Relaxed structures from a DFT study of gaseous SnH2I2; name: dihydridodiiodotin

They can include metastable forms and fragments. An ion may have rearranged or come apart. Learned potentials proposed many of the starting structures.

The neutral form of SnH2I2 (2 H, 2 I and 1 Sn atoms, singlet), relaxed in ωB97X-D3(BJ):
5
pbc="F F F"
Sn 0.061 -0.146 -0.194
H 0.454 -1.785 -0.032
H 0.111 0.426 -1.786
I 1.736 1.269 1.258
I -2.363 0.236 0.754

The cation of SnH2I2 (2 H, 2 I and 1 Sn atoms, charge +1, doublet), relaxed in ωB97X-D3(BJ):
5
pbc="F F F"
Sn 0.124 -0.315 -0.431
H 0.459 -1.928 -0.125
H 0.147 0.411 -1.94
I 1.189 1.276 1.435
I -1.919 0.555 1.061

The anion of SnH2I2 (2 H, 2 I and 1 Sn atoms, charge -1, doublet), relaxed in ωB97X-D3(BJ):
5
pbc="F F F"
Sn -0.047 0.111 0.138
H 0.375 -1.566 0.226
H 0.078 0.486 -1.547
I 2.501 1.181 0.949
I -2.908 -0.212 0.234
